Relaxed surfaces of In2Bi (P63/mmc)

Miller indices refer to the conventional cell with roughly a = 5.5 Å, c = 6.5 Å. A slab's termination, or an adsorbate's site, needn't be the most stable one. Unless it was free, the lattice is the bulk crystal's, which may come from another functional.

A (11-20) slab (10 Bi and 20 In atoms), relaxed in PBEsol:
30
Lattice="6.4949 0 0 0 9.4361 0 0 0 25.3558" pbc="T T F"
In 0 0 7.306
In 3.247 0 7.306
In 4.871 3.049 7.259
Bi 1.624 3.155 7.267
Bi 4.871 6.281 7.267
In 1.624 6.387 7.259
In 0 4.718 9.845
In 3.247 4.718 9.845
In 1.624 1.638 9.911
In 4.871 7.798 9.911
Bi 4.871 1.484 10.022
Bi 1.624 7.953 10.022
In 0 0 12.678
In 3.247 0 12.678
Bi 1.624 3.075 12.678
In 4.871 3.241 12.678
In 1.624 6.195 12.678
Bi 4.871 6.361 12.678
Bi 4.871 1.484 15.334
Bi 1.624 7.953 15.334
In 1.624 1.638 15.445
In 4.871 7.798 15.445
In 0 4.718 15.511
In 3.247 4.718 15.511
In 0 0 18.049
In 3.247 0 18.049
In 4.871 3.049 18.096
Bi 1.624 3.155 18.088
Bi 4.871 6.281 18.088
In 1.624 6.387 18.096

A (0001) slab (8 Bi and 16 In atoms), relaxed in PBEsol with the first 10 atoms held:
24
Lattice="5.4479 0 0 0 9.4361 0 0 0 27.4499" pbc="T T F"
In 2.724 1.573 12.101
Bi 0 3.145 12.101
In 0 6.291 12.101
Bi 2.724 7.863 12.101
In 0 0 13.725
In 2.724 4.718 13.725
Bi 2.724 1.573 15.349
In 0 3.145 15.349
Bi 0 6.291 15.349
In 2.724 7.863 15.349
In 0 9.433 7.485
Bi 2.724 1.495 8.78
Bi 0 6.338 8.776
In 0 3.165 8.967
In 2.724 7.803 9.014
In 2.724 4.726 10.354
In 0 9.412 10.606
In 2.724 4.742 16.843
In 0 9.428 17.096
In 0 6.351 18.436
In 2.724 1.553 18.483
Bi 0 3.223 18.669
Bi 2.724 7.816 18.674
In 2.724 4.721 19.965

A (21-30) slab (24 Bi and 48 In atoms), relaxed in PBEsol:
72
Lattice="6.4949 0 0 0 28.8276 0 0 0 25.1595" pbc="T T F"
In 0.041 28.662 7.698
In 3.207 28.662 7.698
Bi 4.871 11.092 8.028
In 1.624 25.722 8.042
Bi 4.871 25.816 7.993
In 1.624 11.062 8.196
Bi 1.624 22.582 8.204
Bi 1.624 7.926 8.259
In 4.871 8.007 8.403
In 4.871 22.594 8.389
In 3.259 19.652 8.982
In 6.484 19.652 8.982
In 3.252 5.123 9.157
In 6.491 5.123 9.157
Bi 4.871 2.122 9.534
Bi 4.871 16.514 9.675
In 1.624 16.71 9.734
In 1.624 2.172 9.773
In 4.871 13.397 10.039
Bi 1.624 13.492 10.191
In 4.871 27.918 10.417
Bi 1.624 27.827 10.549
In 3.271 24.683 10.721
In 6.472 24.683 10.721
In 3.284 10.196 10.783
In 6.458 10.196 10.783
In 1.624 7.308 11.236
In 1.624 21.81 11.153
Bi 4.871 7.256 11.448
Bi 4.871 21.704 11.425
In 4.871 18.658 11.804
Bi 1.624 18.84 12.037
In 4.871 4.058 12.062
Bi 1.624 4.318 12.19
In 3.258 15.387 12.492
In 6.485 15.387 12.492
In 0.01 1.086 12.668
In 3.237 1.086 12.668
Bi 4.871 12.155 12.97
In 1.624 12.415 13.098
Bi 4.871 26.461 13.123
In 1.624 26.643 13.356
Bi 1.624 9.217 13.712
Bi 1.624 23.596 13.734
In 4.871 9.165 13.924
In 4.871 23.491 14.007
In 0.037 6.277 14.376
In 3.211 6.277 14.376
In 0.023 20.618 14.438
In 3.224 20.618 14.438
Bi 4.871 17.474 14.61
In 1.624 17.383 14.742
Bi 4.871 2.981 14.968
In 1.624 3.076 15.121
In 4.871 14.301 15.386
In 4.871 28.591 15.425
Bi 1.624 28.786 15.485
Bi 1.624 14.351 15.625
In 0.004 11.349 16.003
In 3.243 11.349 16.003
In 0.011 25.648 16.177
In 3.236 25.648 16.177
In 1.624 8.466 16.756
In 1.624 22.706 16.771
Bi 4.871 8.547 16.9
In 4.871 5.411 16.963
Bi 4.871 22.719 16.956
Bi 1.624 5.381 17.132
In 4.871 19.578 17.118
Bi 1.624 19.484 17.166
In 3.288 16.639 17.461
In 6.454 16.639 17.461
